Relaxed crystal structures

RbGaTe2 (I4/mcm), relaxed in r2SCAN:
{"group": "I4/mcm", "cell": {"a": 8.877, "c": 7.074}, "sites": [["Rb", "4a", 0, 0, 0.25], ["Ga", "4b", 0, 0.5, 0.25], ["Te", "8h", 0.1583, 0.6583, 0]]}

Rb3GaAs2 (Ibam), relaxed in r2SCAN:
{"group": "Ibam", "cell": {"a": 14.737, "b": 8.247, "c": 6.877}, "sites": [["Ga", "4a", 0, 0, 0.25], ["Rb", "4b", 0.5, 0, 0.25], ["Rb", "8j", 0.3236, 0.2978, 0], ["As", "8j", 0.0867, 0.1715, 0]]}

Rb3GaTe3 (C2/m), relaxed in r2SCAN:
{"group": "C2/m", "cell": {"a": 9.85, "b": 14.696, "c": 8.637, "beta": 101.73}, "sites": [["Rb", "4g", 0, 0.1755, 0], ["Rb", "4h", 0, 0.2391, 0.5], ["Rb", "4i", 0.3942, 0, 0.1469], ["Ga", "4i", 0.1678, 0, 0.6518], ["Te", "4i", 0.1035, 0, 0.331], ["Te", "8j", 0.2067, 0.3542, 0.2234]]}

RbGaO (I-4m2), relaxed in r2SCAN:
{"group": "I-4m2", "cell": {"a": 8.552, "c": 8.069}, "sites": [["Rb", "8i", 0.2785, 0, 0.4172], ["Ga", "8i", 0.1784, 0, 0.8518], ["O", "8g", 0.1732, 0.1732, 0]]}

RbGaO2 (R-3m), relaxed in r2SCAN:
{"group": "R-3m", "cell": {"a": 3.1, "c": 18.844}, "sites": [["Rb", "3a", 0, 0, 0], ["Ga", "3b", 0, 0, 0.5], ["O", "6c", 0, 0, 0.2205]]}
